Relaxed surfaces of Ge2SnS3 (Pnma)

Miller indices refer to the conventional cell with roughly a = 32.1 Å, b = 3.8 Å, c = 4.4 Å. A slab's termination, or an adsorbate's site, needn't be the most stable one. Unless it was free, the lattice is the bulk crystal's, which may come from another functional.

A (100) slab (8 Ge, 12 S and 4 Sn atoms), relaxed in r2SCAN+rVV10:
24
Lattice="3.731 0 0 0 4.4391 0 0 0 43.8647" pbc="T T F"
Ge 0.933 1.678 7.17
S 2.798 0.097 7.43
S 0.933 2.307 9.488
Ge 2.798 3.888 9.76
Sn 0.933 0.557 12.394
S 2.798 2.333 12.782
S 0.933 0.114 14.997
Sn 2.798 2.776 15.385
Ge 0.933 1.644 18.004
S 2.798 0.076 18.292
S 0.933 2.295 20.347
Ge 2.798 3.865 20.636
Ge 0.933 0.574 23.229
S 2.798 2.144 23.517
S 0.933 4.363 25.573
Ge 2.798 2.795 25.861
Sn 0.933 1.663 28.48
S 2.798 4.325 28.868
S 0.933 2.106 31.082
Sn 2.798 3.882 31.471
Ge 0.933 0.551 34.105
S 2.798 2.132 34.377
S 0.933 4.342 36.435
Ge 2.798 2.761 36.694

A (100) slab (16 Ge, 24 S and 8 Sn atoms), relaxed in r2SCAN+rVV10 with the first 24 atoms held:
48
Lattice="3.731 0 0 0 4.4391 0 0 0 76.0239" pbc="T T F"
Ge 0.933 0.581 23.22
S 2.798 2.149 23.521
S 0.933 4.368 25.566
Ge 2.798 2.802 25.867
Sn 0.933 1.663 28.471
S 2.798 4.326 28.862
S 0.933 2.106 31.082
Sn 2.798 3.882 31.473
Ge 0.933 0.582 34.078
S 2.798 2.149 34.378
S 0.933 4.369 36.424
Ge 2.798 2.8 36.725
Ge 0.933 1.639 39.299
S 2.798 0.07 39.6
S 0.933 2.29 41.646
Ge 2.798 3.857 41.946
Sn 0.933 0.557 44.551
S 2.798 2.333 44.942
S 0.933 0.113 47.161
Sn 2.798 2.776 47.553
Ge 0.933 1.637 50.157
S 2.798 0.071 50.458
S 0.933 2.29 52.503
Ge 2.798 3.858 52.804
Ge 0.933 1.678 7.17
S 2.798 0.097 7.43
S 0.933 2.307 9.488
Ge 2.798 3.888 9.76
Sn 0.933 0.557 12.394
S 2.798 2.333 12.782
S 0.933 0.114 14.997
Sn 2.798 2.776 15.385
Ge 0.933 1.644 18.004
S 2.798 0.076 18.292
S 0.933 2.295 20.347
Ge 2.798 3.865 20.636
Ge 0.933 0.574 55.388
S 2.798 2.144 55.676
S 0.933 4.363 57.732
Ge 2.798 2.795 58.02
Sn 0.933 1.663 60.639
S 2.798 4.325 61.027
S 0.933 2.106 63.242
Sn 2.798 3.882 63.63
Ge 0.933 0.551 66.264
S 2.798 2.132 66.536
S 0.933 4.342 68.594
Ge 2.798 2.761 68.854
